Relaxed crystal structures

Pd4Sb3Te5 (R3), relaxed in r2SCAN+rVV10:
{"group": "R3", "cell": {"a": 9.318, "c": 11.437}, "sites": [["Pd", "3a", 0, 0, 0], ["Pd", "9b", -0.001, 0.4948, 0.0044], ["Sb", "9b", 0.0869, 0.4181, 0.5454], ["Te", "3a", 0, 0, 0.3747], ["Te", "3a", 0, 0, 0.6318], ["Te", "9b", 1.0002, 0.7503, 0.1291]]}

Sc10Sn3Sb3 (P-62m), relaxed in r2SCAN+rVV10:
{"group": "P-62m", "cell": {"a": 8.414, "c": 5.967}, "sites": [["Sc", "3f", 0.2402, 0, 0], ["Sc", "3g", 0.7592, 0, 0.5], ["Sc", "4h", "1/3", "2/3", 0.2501], ["Sn", "3f", 0.6094, 0, 0], ["Sb", "3g", 0.3902, 0, 0.5]]}
